Relaxed structures from a DFT study of interstitial C at the Si core of the basal 30° Shockley partial in SiC (P63mc)

They can include metastable forms and reference structures, such as a clean host or a free molecule. Learned potentials proposed many of the starting structures, and made any amorphous part.

The defect in the perfect supercell (C449Si448, charge +1, net moment 1 μB), relaxed in r2SCAN:
897
Lattice="18.6574 -20.1532 -1.5388 18.6574 20.1532 1.5388 0 0 12.3107" pbc="T T T"
C 18.93 -17.882 -1.088
Si 15.955 -15.064 0.016
Si 21.351 -15.082 0.035
C 15.976 -13.195 0.005
C 21.331 -13.208 0.016
Si 14.2 -12.577 0.002
Si 19.548 -12.588 0.008
Si 24.882 -12.592 0.009
C 14.209 -10.689 0.002
C 19.545 -10.698 0.004
C 24.877 -10.699 0.006
Si 10.658 -10.075 0.001
Si 15.989 -10.071 0.003
Si 21.324 -10.072 0.006
Si 26.655 -10.076 0.004
C 10.661 -8.188 0.001
C 15.991 -8.185 0.002
C 21.323 -8.186 0.004
C 26.653 -8.188 0.002
Si 7.109 -7.56 0.001
Si 12.437 -7.555 0.002
Si 17.768 -7.554 0.004
Si 23.1 -7.555 0.003
Si 28.43 -7.558 0
C 7.11 -5.665 0.001
C 12.439 -5.662 0.002
C 17.769 -5.661 0.003
C 23.099 -5.662 0.001
C 28.429 -5.663 -0.002
Si 5.335 -5.046 0
Si 10.662 -5.039 0.002
Si 15.992 -5.037 0.003
Si 21.322 -5.037 0.002
Si 26.652 -5.039 -0.001
Si 31.981 -5.045 -0.004
C 5.336 -3.155 0.001
C 10.663 -3.151 0.003
C 26.651 -3.151 -0.002
C 31.981 -3.153 -0.005
C 15.992 -3.15 0.002
C 21.322 -3.15 0.001
Si 3.562 -2.534 -0.003
Si 8.888 -2.521 0.003
Si 14.216 -2.519 0.003
Si 19.545 -2.519 0.002
Si 24.874 -2.519 -0.001
Si 30.202 -2.521 -0.005
C 35.494 -0.68 -0.026
C 3.563 -0.633 0
C 8.888 -0.625 0.005
C 14.216 -0.625 0.003
C 19.545 -0.625 0.001
C 24.873 -0.625 -0.001
C 30.202 -0.625 -0.005
Si 5.344 -0.004 0.005
Si 10.666 -0.001 0.005
Si 15.993 -0.001 0.003
Si 21.321 -0.001 0
C 17.732 -15.632 0.066
Si 17.706 -17.468 0.204
Si 18.652 -20.148 1.518
C 15.09 -15.73 1.545
C 13.32 -13.221 1.54
Si 16.876 -12.577 1.547
C 11.547 -10.698 1.54
C 16.879 -10.69 1.544
C 22.213 -10.693 1.548
Si 13.322 -10.07 1.542
Si 18.658 -10.07 1.545
Si 23.991 -10.072 1.546
C 7.996 -8.189 1.54
C 13.325 -8.184 1.542
C 18.658 -8.185 1.543
C 23.989 -8.186 1.542
C 29.318 -8.189 1.539
Si 9.773 -7.557 1.54
Si 15.102 -7.554 1.542
Si 20.435 -7.553 1.543
Si 25.765 -7.556 1.54
C 9.774 -5.663 1.541
C 15.104 -5.661 1.541
C 20.434 -5.661 1.541
C 25.764 -5.662 1.538
C 31.094 -5.665 1.535
Si 7.999 -5.041 1.541
Si 13.327 -5.038 1.542
Si 18.657 -5.037 1.541
Si 23.987 -5.038 1.539
Si 29.316 -5.04 1.536
C 7.999 -3.151 1.542
C 29.316 -3.151 1.535
C 13.328 -3.15 1.542
C 18.657 -3.15 1.541
C 23.986 -3.15 1.538
Si 6.225 -2.523 1.541
Si 11.552 -2.519 1.542
Si 16.881 -2.518 1.541
Si 22.209 -2.519 1.539
Si 27.538 -2.52 1.536
Si 32.869 -2.521 1.532
C 0.889 -0.616 1.501
C 6.225 -0.626 1.545
C 11.552 -0.625 1.544
C 16.881 -0.625 1.541
C 22.209 -0.625 1.539
C 27.538 -0.625 1.536
C 32.879 -0.618 1.528
Si 2.689 -0.005 1.538
Si 8.005 -0.001 1.545
Si 13.33 -0.001 1.542
Si 18.657 -0.001 1.54
Si 23.984 -0.001 1.538
Si 29.312 -0.001 1.534
Si 34.658 -0.001 1.527
C 8.007 1.888 1.549
C 13.329 1.887 1.543
C 18.657 1.887 1.54
C 23.984 1.887 1.537
C 29.311 1.888 1.534
C 34.671 1.907 1.522
Si 9.784 2.519 1.546
Si 15.106 2.518 1.541
Si 20.433 2.518 1.539
Si 25.759 2.519 1.536
Si 31.082 2.522 1.532
C 9.778 4.414 1.545
C 15.105 4.413 1.541
C 20.433 4.412 1.538
C 25.761 4.413 1.537
C 31.088 4.416 1.538
Si 8.005 5.04 1.548
Si 13.329 5.037 1.542
Si 18.657 5.036 1.539
Si 23.984 5.037 1.538
Si 29.309 5.04 1.537
C 7.999 6.927 1.546
C 13.327 6.925 1.541
C 18.657 6.924 1.539
C 23.986 6.925 1.538
C 29.314 6.928 1.538
Si 11.552 7.557 1.543
Si 16.88 7.554 1.539
Si 22.209 7.555 1.538
Si 27.537 7.558 1.538
C 16.88 9.449 1.538
C 22.21 9.449 1.538
C 11.55 9.451 1.541
C 27.54 9.452 1.539
Si 13.326 10.073 1.539
Si 18.657 10.07 1.537
Si 23.987 10.072 1.538
C 13.325 11.962 1.537
C 18.657 11.959 1.536
C 23.989 11.96 1.539
Si 15.101 12.588 1.536
Si 20.435 12.586 1.537
C 15.101 14.484 1.533
C 20.436 14.483 1.536
Si 18.658 15.097 1.532
C 18.658 16.996 1.522
Si 16.853 17.581 1.526
C 18.669 -18.251 1.593
Si 20.462 -17.618 1.577
C 20.435 -15.724 1.553
Si 18.662 -15.064 1.583
C 18.662 -13.195 1.559
C 23.993 -13.221 1.551
Si 22.219 -12.582 1.555
C 2.773 1.885 1.621
Si 4.521 2.523 1.587
C 4.462 4.419 1.56
Si 17.765 -17.623 3.114
C 17.766 -15.729 3.099
Si 15.984 -15.104 3.085
Si 21.331 -15.106 3.097
C 15.989 -13.22 3.082
C 21.326 -13.22 3.091
Si 14.209 -12.589 3.079
Si 19.552 -12.575 3.095
Si 24.883 -12.591 3.089
C 14.213 -10.697 3.079
C 19.549 -10.689 3.088
C 24.878 -10.698 3.085
Si 10.658 -10.075 3.079
Si 15.989 -10.07 3.082
Si 21.326 -10.068 3.087
Si 26.655 -10.075 3.082
C 10.661 -8.188 3.079
C 15.991 -8.184 3.081
C 21.324 -8.183 3.083
C 26.653 -8.188 3.079
Si 7.108 -7.559 3.078
Si 12.437 -7.555 3.08
Si 17.768 -7.554 3.082
Si 23.101 -7.554 3.081
Si 28.43 -7.558 3.078
C 7.109 -5.664 3.079
C 12.439 -5.661 3.081
C 17.769 -5.661 3.08
C 23.099 -5.661 3.079
C 28.429 -5.663 3.075
Si 5.333 -5.043 3.078
Si 10.663 -5.039 3.08
Si 15.992 -5.037 3.08
Si 21.322 -5.037 3.08
Si 26.651 -5.039 3.077
Si 31.981 -5.042 3.073
C 5.334 -3.153 3.079
C 10.663 -3.15 3.081
C 26.651 -3.15 3.075
C 15.992 -3.15 3.08
C 21.322 -3.15 3.078
C 31.982 -3.15 3.07
Si 3.561 -2.525 3.079
Si 8.888 -2.52 3.081
Si 14.216 -2.519 3.081
Si 19.545 -2.519 3.079
Si 24.874 -2.519 3.077
Si 30.203 -2.52 3.072
C 3.559 -0.628 3.081
C 8.888 -0.625 3.084
C 14.216 -0.625 3.081
C 19.545 -0.625 3.079
C 24.873 -0.625 3.076
C 30.206 -0.624 3.071
C 35.539 -0.623 3.063
Si 5.345 -0.004 3.088
Si 10.667 -0.001 3.083
Si 15.993 -0.001 3.08
Si 21.32 -0.001 3.078
Si 26.648 -0.001 3.075
Si 31.98 -0.001 3.068
C 5.374 1.885 3.115
C 10.667 1.888 3.085
C 15.993 1.887 3.08
C 21.32 1.887 3.077
C 26.648 1.888 3.074
C 31.979 1.889 3.068
Si 7.138 2.52 3.099
Si 12.444 2.519 3.082
Si 17.769 2.518 3.079
Si 23.095 2.518 3.076
Si 28.421 2.52 3.072
Si 33.743 2.529 3.075
C 7.12 4.415 3.09
C 12.441 4.413 3.082
C 17.769 4.413 3.078
C 23.097 4.413 3.076
C 28.424 4.414 3.075
Si 5.348 5.046 3.097
Si 10.667 5.038 3.084
Si 15.993 5.036 3.079
Si 21.32 5.036 3.077
Si 26.647 5.038 3.076
Si 31.968 5.045 3.08
C 10.663 6.926 3.082
C 15.992 6.925 3.079
C 21.321 6.924 3.077
C 26.65 6.926 3.077
Si 8.888 7.559 3.084
Si 14.216 7.555 3.079
Si 19.545 7.554 3.077
Si 24.873 7.556 3.077
Si 30.199 7.562 3.079
C 19.545 9.449 3.076
C 8.885 9.453 3.082
C 14.215 9.45 3.078
C 24.875 9.45 3.077
Si 10.662 10.075 3.08
Si 15.992 10.071 3.077
Si 21.322 10.071 3.076
Si 26.651 10.075 3.078
C 15.991 11.961 3.075
C 21.323 11.961 3.076
Si 12.437 12.593 3.076
Si 17.768 12.587 3.074
Si 23.101 12.59 3.077
C 17.768 14.485 3.072
C 23.102 14.487 3.077
Si 15.987 15.098 3.075
Si 21.326 15.104 3.075
C 15.986 16.987 3.075
C 21.328 16.998 3.075
Si 19.555 17.615 3.073
C 18.662 -18.27 4.618
Si 20.441 -17.632 4.637
C 15.095 -15.737 4.617
C 20.434 -15.737 4.632
Si 18.659 -15.104 4.633
C 13.322 -13.224 4.617
C 18.658 -13.22 4.628
C 23.991 -13.225 4.627
Si 16.879 -12.588 4.622
Si 22.216 -12.59 4.629
C 11.548 -10.7 4.617
C 16.88 -10.697 4.62
C 22.213 -10.698 4.625
Si 13.324 -10.074 4.618
Si 18.657 -10.07 4.625
Si 23.99 -10.073 4.623
C 7.996 -8.189 4.617
C 13.326 -8.187 4.619
C 18.657 -8.185 4.622
C 23.988 -8.187 4.62
C 29.318 -8.189 4.616
Si 9.772 -7.557 4.618
Si 15.102 -7.554 4.62
Si 20.434 -7.553 4.621
Si 25.765 -7.556 4.618
C 9.774 -5.663 4.619
C 15.104 -5.661 4.62
C 20.434 -5.66 4.619
C 25.764 -5.662 4.616
C 31.093 -5.664 4.611
Si 7.998 -5.041 4.618
Si 13.327 -5.038 4.619
Si 18.657 -5.037 4.619
Si 23.987 -5.038 4.617
Si 29.316 -5.04 4.613
C 7.999 -3.152 4.619
C 23.986 -3.15 4.616
C 29.316 -3.151 4.611
C 13.328 -3.15 4.62
C 18.657 -3.15 4.618
Si 6.225 -2.523 4.62
Si 11.553 -2.519 4.62
Si 16.881 -2.518 4.619
Si 22.209 -2.519 4.617
Si 27.538 -2.52 4.613
Si 32.869 -2.521 4.608
C 0.89 -0.622 4.592
C 6.226 -0.628 4.625
C 11.553 -0.625 4.621
C 16.881 -0.625 4.619
C 22.209 -0.625 4.616
C 27.538 -0.625 4.612
C 32.871 -0.623 4.607
Si 2.672 -0.002 4.619
Si 8.005 -0.002 4.625
Si 13.33 -0.001 4.62
Si 18.657 -0.001 4.618
Si 23.984 -0.001 4.615
Si 29.312 -0.001 4.61
Si 34.645 0 4.605
C 2.679 1.89 4.643
C 8.013 1.887 4.634
C 13.33 1.887 4.621
C 18.657 1.887 4.617
C 23.983 1.887 4.614
C 29.311 1.888 4.609
C 34.647 1.894 4.607
Si 4.461 2.522 4.638
Si 9.786 2.519 4.628
Si 15.106 2.518 4.619
Si 20.433 2.518 4.616
Si 25.757 2.519 4.612
Si 31.083 2.522 4.608
C 4.448 4.416 4.63
C 9.779 4.414 4.624
C 15.105 4.413 4.619
C 20.433 4.412 4.616
C 25.76 4.413 4.614
C 31.086 4.416 4.615
Si 8.006 5.04 4.628
Si 13.33 5.037 4.62
Si 18.657 5.036 4.617
Si 23.983 5.037 4.615
Si 29.308 5.04 4.615
C 8 6.928 4.625
C 13.328 6.925 4.619
C 18.657 6.924 4.616
C 23.985 6.925 4.616
C 29.314 6.928 4.616
Si 11.552 7.557 4.62
Si 16.88 7.554 4.617
Si 22.209 7.555 4.616
Si 27.536 7.558 4.616
C 16.88 9.45 4.616
C 22.21 9.45 4.615
C 11.55 9.451 4.619
C 27.54 9.452 4.617
Si 13.327 10.073 4.617
Si 18.657 10.071 4.615
Si 23.987 10.073 4.616
C 13.325 11.962 4.615
C 18.657 11.961 4.613
C 23.988 11.963 4.616
Si 15.102 12.589 4.614
Si 20.434 12.59 4.614
C 15.1 14.484 4.613
C 20.434 14.487 4.614
Si 18.658 15.106 4.61
C 18.658 17.001 4.605
Si 16.88 17.628 4.606
Si 17.754 -17.633 6.12
Si 31.981 -5.043 6.149
C 31.981 -3.152 6.147
Si 30.202 -2.521 6.149
C 30.202 -0.625 6.148
C 35.536 -0.625 6.142
Si 31.975 -0.001 6.145
C 26.644 1.887 6.149
C 31.971 1.889 6.144
Si 28.415 2.52 6.146
Si 33.743 2.522 6.142
C 17.768 14.487 6.147
Si 15.99 15.109 6.148
C 15.991 17.002 6.144
Si 19.549 17.63 6.144
C 17.763 -15.74 6.165
Si 15.982 -15.11 6.155
Si 21.327 -15.111 6.169
C 15.989 -13.225 6.158
C 21.324 -13.225 6.167
Si 14.21 -12.591 6.156
Si 19.547 -12.591 6.167
Si 24.882 -12.593 6.164
C 14.214 -10.699 6.157
C 19.546 -10.699 6.164
C 24.878 -10.7 6.162
Si 10.659 -10.076 6.156
Si 15.99 -10.073 6.159
Si 21.323 -10.072 6.162
Si 26.655 -10.076 6.16
C 10.661 -8.188 6.157
C 15.991 -8.187 6.159
C 21.322 -8.186 6.16
C 26.653 -8.188 6.157
Si 7.108 -7.559 6.155
Si 12.437 -7.556 6.157
Si 17.768 -7.554 6.16
Si 23.1 -7.555 6.159
Si 28.43 -7.558 6.155
C 7.108 -5.664 6.156
C 12.439 -5.662 6.158
C 17.768 -5.661 6.159
C 23.099 -5.662 6.157
C 28.428 -5.664 6.152
Si 5.333 -5.043 6.155
Si 10.663 -5.039 6.158
Si 15.992 -5.037 6.158
Si 21.322 -5.037 6.157
Si 26.651 -5.039 6.154
C 5.333 -3.153 6.157
C 10.664 -3.151 6.158
C 26.651 -3.151 6.152
C 15.993 -3.15 6.158
C 21.322 -3.15 6.156
Si 3.558 -2.524 6.154
Si 8.889 -2.521 6.159
Si 14.216 -2.519 6.158
Si 19.545 -2.519 6.157
Si 24.873 -2.519 6.154
C 3.557 -0.626 6.157
C 8.89 -0.626 6.162
C 14.217 -0.625 6.159
C 19.545 -0.625 6.157
C 24.872 -0.625 6.153
Si 5.338 -0.003 6.162
Si 10.668 -0.002 6.161
Si 15.993 -0.001 6.158
Si 21.321 -0.001 6.155
Si 26.646 -0.001 6.151
C 5.338 1.887 6.174
C 10.669 1.887 6.164
C 15.993 1.887 6.158
C 21.32 1.887 6.155
Si 7.118 2.519 6.168
Si 12.445 2.519 6.161
Si 17.77 2.518 6.157
Si 23.096 2.518 6.154
C 7.112 4.414 6.165
C 12.442 4.413 6.16
C 17.769 4.413 6.156
C 23.097 4.413 6.154
C 28.422 4.414 6.152
Si 5.338 5.041 6.168
Si 10.667 5.038 6.162
Si 15.993 5.036 6.157
Si 21.321 5.036 6.155
Si 26.646 5.038 6.153
Si 31.973 5.042 6.154
C 10.664 6.926 6.16
C 15.992 6.925 6.156
C 21.321 6.924 6.154
C 26.649 6.926 6.154
Si 8.889 7.559 6.162
Si 14.216 7.555 6.157
Si 19.545 7.554 6.155
Si 24.873 7.556 6.154
Si 30.201 7.56 6.155
C 19.546 9.449 6.153
C 8.886 9.453 6.16
C 14.215 9.45 6.156
C 24.875 9.451 6.154
Si 10.662 10.075 6.158
Si 15.992 10.071 6.154
Si 21.322 10.072 6.154
Si 26.651 10.075 6.155
C 15.992 11.961 6.152
C 21.323 11.962 6.153
Si 12.437 12.593 6.153
Si 17.768 12.589 6.151
Si 23.1 12.592 6.154
C 23.1 14.488 6.155
Si 21.324 15.109 6.153
C 21.324 17 6.153
C 18.65 -18.284 7.64
Si 20.428 -17.627 7.717
C 15.088 -15.738 7.69
C 20.432 -15.737 7.714
Si 18.655 -15.115 7.704
C 13.321 -13.224 7.694
C 18.654 -13.231 7.706
C 23.991 -13.225 7.703
Si 16.877 -12.592 7.697
Si 22.217 -12.586 7.7
C 11.547 -10.699 7.695
C 16.88 -10.7 7.698
C 22.213 -10.696 7.7
Si 13.324 -10.074 7.695
Si 18.656 -10.073 7.7
Si 23.991 -10.073 7.699
C 7.996 -8.19 7.694
C 13.326 -8.187 7.696
C 18.657 -8.187 7.699
C 23.988 -8.187 7.697
C 29.318 -8.19 7.694
Si 9.772 -7.558 7.695
Si 15.102 -7.555 7.697
Si 20.434 -7.555 7.698
Si 25.765 -7.556 7.696
C 9.774 -5.663 7.696
C 15.104 -5.662 7.697
C 20.434 -5.662 7.696
C 25.764 -5.662 7.694
C 31.093 -5.666 7.688
Si 7.999 -5.041 7.695
Si 13.327 -5.038 7.697
Si 18.657 -5.037 7.697
Si 23.987 -5.038 7.695
Si 29.315 -5.041 7.69
C 7.999 -3.152 7.696
C 13.328 -3.15 7.697
C 23.986 -3.15 7.694
C 29.314 -3.152 7.688
C 18.657 -3.15 7.696
Si 6.225 -2.523 7.695
Si 11.553 -2.52 7.697
Si 16.881 -2.518 7.697
Si 22.209 -2.519 7.695
Si 27.536 -2.521 7.69
Si 32.866 -2.525 7.685
C 0.891 -0.638 7.666
C 6.225 -0.627 7.699
C 11.553 -0.625 7.699
C 16.881 -0.625 7.697
C 22.209 -0.625 7.694
C 27.534 -0.626 7.689
C 32.865 -0.627 7.684
Si 2.669 -0.007 7.695
Si 8.004 -0.003 7.7
Si 13.33 -0.001 7.698
Si 18.657 -0.001 7.696
Si 23.984 -0.001 7.693
Si 29.306 -0.002 7.685
Si 34.639 -0.005 7.677
C 2.664 1.886 7.721
C 8.002 1.886 7.705
C 13.331 1.887 7.699
C 18.657 1.887 7.695
C 23.984 1.887 7.692
C 29.298 1.887 7.682
C 34.633 1.888 7.677
Si 4.447 2.519 7.709
Si 9.781 2.519 7.702
Si 15.107 2.518 7.697
Si 20.433 2.518 7.694
Si 25.758 2.519 7.691
Si 31.064 2.521 7.675
C 4.444 4.413 7.707
C 9.777 4.413 7.7
C 15.105 4.413 7.696
C 20.433 4.412 7.694
C 25.761 4.413 7.692
C 31.084 4.415 7.689
Si 8.003 5.039 7.702
Si 13.33 5.037 7.698
Si 18.657 5.035 7.694
Si 23.984 5.036 7.693
Si 29.307 5.04 7.691
C 7.999 6.927 7.701
C 13.328 6.925 7.697
C 18.657 6.924 7.694
C 23.986 6.925 7.693
C 29.314 6.928 7.693
Si 11.552 7.557 7.698
Si 16.881 7.554 7.694
Si 22.209 7.555 7.693
Si 27.536 7.558 7.693
C 16.88 9.449 7.693
C 22.21 9.45 7.692
C 11.55 9.451 7.696
C 27.54 9.452 7.694
Si 13.327 10.073 7.694
Si 18.657 10.07 7.692
Si 23.987 10.073 7.693
C 13.326 11.963 7.692
C 18.657 11.96 7.689
C 23.988 11.963 7.693
Si 15.102 12.59 7.69
Si 20.434 12.589 7.691
C 15.101 14.487 7.686
C 20.434 14.486 7.691
Si 18.657 15.105 7.685
C 18.656 16.998 7.679
Si 16.878 17.628 7.683
Si 18.657 20.145 7.675
Si 17.585 -17.638 9.025
C 17.751 -15.775 9.244
Si 15.972 -15.108 9.235
Si 21.342 -15.089 9.234
C 15.988 -13.226 9.235
C 21.328 -13.213 9.239
Si 14.208 -12.591 9.234
Si 19.546 -12.593 9.242
Si 24.881 -12.592 9.24
C 14.213 -10.699 9.235
C 19.545 -10.701 9.239
C 24.877 -10.699 9.239
Si 10.658 -10.075 9.233
Si 15.99 -10.073 9.236
Si 21.324 -10.073 9.239
Si 26.655 -10.076 9.237
C 10.66 -8.188 9.234
C 15.991 -8.187 9.236
C 21.322 -8.187 9.237
C 26.653 -8.188 9.235
Si 7.108 -7.561 9.233
Si 12.437 -7.555 9.234
Si 17.768 -7.555 9.237
Si 23.1 -7.555 9.236
Si 28.43 -7.558 9.233
C 7.11 -5.665 9.234
C 12.438 -5.662 9.235
C 17.769 -5.662 9.236
C 23.099 -5.662 9.234
C 28.429 -5.664 9.23
Si 5.335 -5.046 9.232
Si 10.663 -5.039 9.235
Si 15.992 -5.037 9.236
Si 21.322 -5.037 9.235
Si 26.652 -5.039 9.232
Si 31.979 -5.046 9.226
C 5.337 -3.155 9.233
C 10.663 -3.151 9.236
C 21.322 -3.15 9.234
C 26.651 -3.151 9.231
C 31.977 -3.156 9.222
C 15.993 -3.15 9.236
Si 3.563 -2.531 9.228
Si 8.889 -2.521 9.236
Si 14.216 -2.519 9.236
Si 19.545 -2.519 9.235
Si 24.873 -2.519 9.232
Si 30.198 -2.524 9.226
C 3.563 -0.629 9.232
C 8.889 -0.626 9.238
C 14.217 -0.625 9.237
C 19.545 -0.625 9.234
C 24.873 -0.625 9.232
C 30.193 -0.629 9.224
C 35.532 -0.635 9.218
Si 5.341 -0.006 9.236
Si 10.667 -0.002 9.238
Si 15.993 -0.001 9.236
Si 21.321 -0.001 9.233
Si 26.647 -0.002 9.23
Si 31.962 -0.006 9.217
C 5.337 1.884 9.244
C 10.667 1.887 9.239
C 15.994 1.887 9.236
C 21.321 1.887 9.233
C 26.646 1.887 9.23
C 31.936 1.884 9.207
Si 7.118 2.519 9.242
Si 12.444 2.519 9.237
Si 17.77 2.518 9.234
Si 23.096 2.518 9.232
Si 28.419 2.519 9.227
Si 33.685 2.523 9.186
C 7.112 4.413 9.241
C 12.441 4.413 9.236
C 17.769 4.413 9.234
C 23.097 4.413 9.232
C 28.425 4.414 9.23
Si 5.34 5.041 9.241
Si 10.666 5.038 9.238
Si 15.993 5.036 9.235
Si 21.321 5.036 9.232
Si 26.647 5.038 9.231
Si 31.968 5.044 9.229
C 10.663 6.926 9.237
C 15.992 6.924 9.234
C 21.321 6.924 9.232
C 26.65 6.926 9.232
Si 8.888 7.558 9.239
Si 14.216 7.555 9.235
Si 19.545 7.554 9.232
Si 24.873 7.556 9.232
Si 30.2 7.561 9.232
C 14.214 9.45 9.233
C 19.545 9.449 9.231
C 8.885 9.452 9.237
C 24.875 9.45 9.232
Si 10.662 10.075 9.235
Si 15.991 10.07 9.231
Si 21.322 10.071 9.231
Si 26.651 10.075 9.232
C 15.99 11.959 9.229
C 21.323 11.96 9.23
Si 12.437 12.592 9.23
Si 17.767 12.585 9.226
Si 23.1 12.59 9.232
C 17.765 14.479 9.221
C 23.101 14.486 9.232
Si 15.989 15.105 9.224
Si 21.325 15.105 9.23
C 15.988 16.997 9.221
C 21.325 16.996 9.229
Si 19.548 17.617 9.215
C 18.386 -18.658 10.314
C 0.93 -0.723 10.686
Si 34.611 -0.023 10.742
C 34.529 1.875 10.712
C 18.651 16.973 10.746
Si 18.656 20.12 10.732
C 15.097 -15.726 10.779
C 20.48 -15.69 10.794
Si 18.656 -15.135 10.796
C 13.32 -13.221 10.773
C 18.656 -13.24 10.777
C 23.991 -13.224 10.781
Si 16.877 -12.59 10.775
Si 22.218 -12.585 10.781
C 11.546 -10.699 10.772
C 16.881 -10.699 10.775
C 22.213 -10.696 10.778
Si 13.322 -10.071 10.772
Si 18.657 -10.072 10.776
Si 23.991 -10.073 10.777
C 7.996 -8.19 10.772
C 13.325 -8.185 10.773
C 18.657 -8.186 10.776
C 23.988 -8.187 10.775
C 29.318 -8.189 10.772
Si 9.773 -7.557 10.773
Si 15.102 -7.554 10.774
Si 20.434 -7.554 10.776
Si 25.765 -7.556 10.774
C 9.774 -5.663 10.774
C 15.104 -5.661 10.774
C 20.434 -5.662 10.774
C 25.764 -5.662 10.771
C 31.094 -5.665 10.768
Si 7.999 -5.042 10.773
Si 13.327 -5.038 10.774
Si 18.657 -5.037 10.774
Si 23.987 -5.038 10.773
Si 29.316 -5.041 10.769
C 7.999 -3.152 10.774
C 13.328 -3.15 10.775
C 23.987 -3.15 10.771
C 29.316 -3.152 10.768
C 18.657 -3.15 10.774
Si 6.225 -2.524 10.773
Si 11.552 -2.52 10.775
Si 16.881 -2.519 10.774
Si 22.21 -2.519 10.772
Si 27.537 -2.52 10.769
Si 32.858 -2.532 10.76
C 6.225 -0.627 10.776
C 11.552 -0.625 10.776
C 16.881 -0.625 10.774
C 22.209 -0.625 10.772
C 27.537 -0.626 10.769
C 32.849 -0.637 10.756
Si 2.679 -0.023 10.772
Si 8.004 -0.002 10.777
Si 13.33 -0.001 10.775
Si 18.657 -0.001 10.773
Si 23.984 -0.001 10.771
Si 29.31 -0.002 10.766
C 2.66 1.882 10.809
C 8.004 1.887 10.779
C 13.33 1.887 10.776
C 18.657 1.887 10.773
C 23.984 1.887 10.77
C 29.308 1.887 10.768
Si 4.465 2.517 10.781
Si 9.782 2.519 10.777
Si 15.106 2.518 10.774
Si 20.433 2.518 10.772
Si 25.759 2.519 10.769
Si 31.078 2.521 10.763
C 4.45 4.413 10.783
C 9.777 4.413 10.777
C 15.105 4.413 10.774
C 20.433 4.412 10.771
C 25.761 4.413 10.77
C 31.088 4.415 10.769
Si 8.003 5.039 10.779
Si 13.329 5.037 10.775
Si 18.657 5.035 10.772
Si 23.984 5.036 10.771
Si 29.309 5.04 10.77
C 7.998 6.927 10.778
C 13.327 6.925 10.774
C 18.657 6.924 10.771
C 23.986 6.925 10.771
C 29.314 6.927 10.771
Si 11.552 7.556 10.776
Si 16.88 7.554 10.772
Si 22.209 7.554 10.771
Si 27.536 7.558 10.771
C 16.88 9.449 10.771
C 22.21 9.449 10.77
C 11.549 9.451 10.774
C 27.54 9.452 10.771
Si 13.326 10.072 10.772
Si 18.657 10.069 10.77
Si 23.987 10.072 10.77
C 13.325 11.961 10.77
C 18.657 11.959 10.767
C 23.989 11.96 10.77
Si 15.101 12.587 10.767
Si 20.435 12.585 10.768
C 15.1 14.482 10.762
C 20.435 14.48 10.767
Si 18.654 15.089 10.757
Si 16.876 17.615 10.758
Si 20.686 -17.546 10.877
Si 26.648 -0.001 12.308
Si 31.975 -0.002 12.302
C 5.348 1.888 12.325
C 10.667 1.887 12.316
C 15.993 1.887 12.313
C 21.321 1.887 12.31
C 26.648 1.888 12.308
C 31.975 1.89 12.306
Si 7.127 2.52 12.319
Si 12.444 2.519 12.315
Si 17.769 2.518 12.312
Si 23.096 2.518 12.309
Si 28.421 2.519 12.307
Si 33.74 2.536 12.299
C 7.116 4.414 12.319
C 12.441 4.413 12.314
C 17.769 4.413 12.311
C 23.097 4.413 12.309
C 28.425 4.414 12.308
Si 5.343 5.043 12.323
Si 10.666 5.038 12.316
Si 15.993 5.036 12.312
Si 21.321 5.036 12.31
Si 26.647 5.038 12.309
Si 31.97 5.045 12.31
C 10.663 6.926 12.315
C 15.992 6.924 12.311
C 21.321 6.924 12.31
C 26.65 6.926 12.31
Si 8.888 7.558 12.317
Si 14.216 7.555 12.312
Si 19.545 7.554 12.31
Si 24.873 7.556 12.31
Si 30.199 7.561 12.31
C 14.214 9.45 12.311
C 19.545 9.449 12.309
C 8.885 9.452 12.315
C 24.875 9.45 12.31
Si 10.662 10.075 12.313
Si 15.991 10.07 12.309
Si 21.322 10.07 12.309
Si 26.651 10.075 12.31
C 15.99 11.96 12.307
C 21.324 11.959 12.309
Si 12.437 12.592 12.309
Si 17.768 12.585 12.307
Si 23.103 12.586 12.309
C 17.767 14.481 12.303
C 23.108 14.479 12.31
Si 15.986 15.095 12.3
Si 21.334 15.089 12.306
C 15.98 16.983 12.292
C 21.342 16.972 12.305
Si 19.569 17.559 12.265
Si 18.652 19.872 13.74
